Relaxed structures: SrCuAlN

In SrCuAlN, a fraction x of the Al atoms was replaced by Sc. Every composition used one cell of 16 atoms with 4 of these sites, and the atoms and the lattice relaxed.

SrCuAlN (P4/nmm), relaxed in PBEsol:
{"group": "P4/nmm", "origin": 2, "cell": {"a": 3.722, "c": 9.71}, "sites": [["Al", "2c", 0.25, 0.25, 0.8275], ["Cu", "2a", 0.25, 0.75, 0], ["N", "2c", 0.25, 0.25, 0.643], ["Sr", "2c", 0.25, 0.25, 0.3739]]}

SrCuAlN (P4/nmm), relaxed in HSE06:
{"group": "P4/nmm", "origin": 2, "cell": {"a": 3.759, "c": 9.833}, "sites": [["Al", "2c", 0.25, 0.25, 0.1758], ["Cu", "2a", 0.25, 0.75, 0], ["N", "2c", 0.25, 0.25, 0.3565], ["Sr", "2c", 0.25, 0.25, 0.6245]]}

Sr4Cu4ScAl3N4 (I4mm), relaxed in PBEsol:
{"group": "I4mm", "cell": {"a": 5.313, "c": 19.74}, "sites": [["Al", "2a", 0, 0, 0.6608], ["Al", "4b", 0, 0.5, 0.337], ["Cu", "8c", 0.2327, 0.2327, 0.7558], ["N", "2a", 0, 0, 0.0703], ["N", "2a", 0, 0, 0.569], ["N", "4b", 0, 0.5, 0.4281], ["Sc", "2a", 0, 0, 0.1664], ["Sr", "2a", 0, 0, 0.4335], ["Sr", "2a", 0, 0, 0.9331], ["Sr", "4b", 0, 0.5, 0.0568]]}

Sr4Cu4ScAl3N4 (I4mm), relaxed in HSE06:
{"group": "I4mm", "cell": {"a": 5.374, "c": 19.976}, "sites": [["Al", "2a", 0, 0, 0.6591], ["Al", "4b", 0, 0.5, 0.3385], ["Cu", "8c", 0.232, 0.232, 0.7563], ["N", "2a", 0, 0, 0.0706], ["N", "2a", 0, 0, 0.569], ["N", "4b", 0, 0.5, 0.4277], ["Sc", "2a", 0, 0, 0.1645], ["Sr", "2a", 0, 0, 0.4344], ["Sr", "2a", 0, 0, 0.9332], ["Sr", "4b", 0, 0.5, 0.0558]]}

Sr2Cu2ScAlN2 (Imma), relaxed in PBEsol:
{"group": "Imma", "cell": {"a": 5.262, "b": 5.485, "c": 19.994}, "sites": [["Al", "4e", 0, 0.25, 0.3404], ["Cu", "8g", 0.25, 0.0363, 0.25], ["N", "4e", 0, 0.25, 0.4311], ["N", "4e", 0, 0.25, 0.9284], ["Sc", "4e", 0, 0.25, 0.8327], ["Sr", "4e", 0, 0.25, 0.0611], ["Sr", "4e", 0, 0.25, 0.5595]]}

Sr2Cu2ScAlN2 (Imma), relaxed in HSE06:
{"group": "Imma", "cell": {"a": 5.338, "b": 5.594, "c": 20.084}, "sites": [["Al", "4e", 0, 0.25, 0.1582], ["Cu", "8g", 0.25, 0.039, 0.25], ["N", "4e", 0, 0.25, 0.0686], ["N", "4e", 0, 0.25, 0.572], ["Sc", "4e", 0, 0.25, 0.6662], ["Sr", "4e", 0, 0.25, 0.4394], ["Sr", "4e", 0, 0.25, 0.9409]]}

Sr4Cu4Sc3AlN4 (I4mm), relaxed in PBEsol:
{"group": "I4mm", "cell": {"a": 5.385, "c": 20.526}, "sites": [["Al", "2a", 0, 0, 0.3433], ["Cu", "8c", 0.2272, 0.2272, 0.2553], ["N", "2a", 0, 0, 0.4316], ["N", "2a", 0, 0, 0.9265], ["N", "4b", 0, 0.5, 0.0686], ["Sc", "2a", 0, 0, 0.8323], ["Sc", "4b", 0, 0.5, 0.1623], ["Sr", "2a", 0, 0, 0.0546], ["Sr", "2a", 0, 0, 0.5543], ["Sr", "4b", 0, 0.5, 0.4373]]}

Sr4Cu4Sc3AlN4 (I4mm), relaxed in HSE06:
{"group": "I4mm", "cell": {"a": 5.493, "c": 20.577}, "sites": [["Al", "2a", 0, 0, 0.3449], ["Cu", "8c", 0.2248, 0.2248, 0.2558], ["N", "2a", 0, 0, 0.4322], ["N", "2a", 0, 0, 0.926], ["N", "4b", 0, 0.5, 0.0682], ["Sc", "2a", 0, 0, 0.8331], ["Sc", "4b", 0, 0.5, 0.1608], ["Sr", "2a", 0, 0, 0.0541], ["Sr", "2a", 0, 0, 0.5539], ["Sr", "4b", 0, 0.5, 0.4373]]}

SrCuScN (P4/nmm), relaxed in r2SCAN:
{"group": "P4/nmm", "origin": 2, "cell": {"a": 3.866, "c": 10.524}, "sites": [["Cu", "2a", 0.25, 0.75, 0], ["N", "2c", 0.25, 0.25, 0.361], ["Sc", "2c", 0.25, 0.25, 0.1766], ["Sr", "2c", 0.25, 0.25, 0.6138]]}

SrCuScN (P4/nmm), relaxed in PBEsol:
{"group": "P4/nmm", "origin": 2, "cell": {"a": 3.8, "c": 10.567}, "sites": [["Cu", "2a", 0.25, 0.75, 0], ["N", "2c", 0.25, 0.25, 0.3614], ["Sc", "2c", 0.25, 0.25, 0.1781], ["Sr", "2c", 0.25, 0.25, 0.6132]]}

SrCuScN (P4/nmm), relaxed in HSE06:
{"group": "P4/nmm", "origin": 2, "cell": {"a": 3.898, "c": 10.53}, "sites": [["Cu", "2a", 0.25, 0.75, 0], ["N", "2c", 0.25, 0.25, 0.6375], ["Sc", "2c", 0.25, 0.25, 0.8196], ["Sr", "2c", 0.25, 0.25, 0.3869]]}
